Relaxed crystal structures

ZrVO4 (P2/c), relaxed in HSE06:
{"group": "P2/c", "cell": {"a": 4.844, "b": 5.136, "c": 5.001, "beta": 97.06}, "sites": [["Zr", "2e", 0, 0.2386, 0.25], ["V", "2f", 0.5, 0.6959, 0.25], ["O", "4g", 0.2378, 0.0826, 0.5962], ["O", "4g", 0.2559, 0.4343, 0.9849]]}

BaTa2V2O11 (R-3m), relaxed in HSE06:
{"group": "R-3m", "cell": {"a": 5.546, "c": 28.331}, "sites": [["Ba", "3a", 0, 0, 0], ["Ta", "6c", 0, 0, 0.1308], ["V", "6c", 0, 0, 0.3991], ["O", "6c", 0, 0, 0.3419], ["O", "9d", 0.5, 0, 0.5], ["O", "18h", 0.1618, 0.8382, 0.0835]]}

SnVO4 (I41md), relaxed in HSE06:
{"group": "I4_1md", "cell": {"a": 6.493, "c": 6.171}, "sites": [["Sn", "4a", 0, 0, 0], ["V", "4a", 0, 0, 0.5026], ["O", "8b", 0, 0.3099, 0.9862], ["O", "8b", 0, 0.2973, 0.5078]]}

GaV3O8 (P21/m), relaxed in HSE06:
{"group": "P2_1/m", "cell": {"a": 11.976, "b": 3.686, "c": 6.421, "beta": 107.02}, "sites": [["Ga", "2e", 0.5459, 0.25, 0.6914], ["V", "2e", 0.6509, 0.25, 0.2697], ["V", "2e", 0.8439, 0.25, 0.706], ["V", "2e", 0.9553, 0.25, 0.2823], ["O", "2e", 0.617, 0.25, 0.007], ["O", "2e", 0.8879, 0.25, 0.017], ["O", "2e", 0.6984, 0.25, 0.6544], ["O", "2e", 0.7997, 0.25, 0.3625], ["O", "2e", 0.0047, 0.25, 0.6413], ["O", "2e", 0.4959, 0.25, 0.3469], ["O", "2e", 0.1132, 0.25, 0.2887], ["O", "2e", 0.3787, 0.25, 0.696]]}
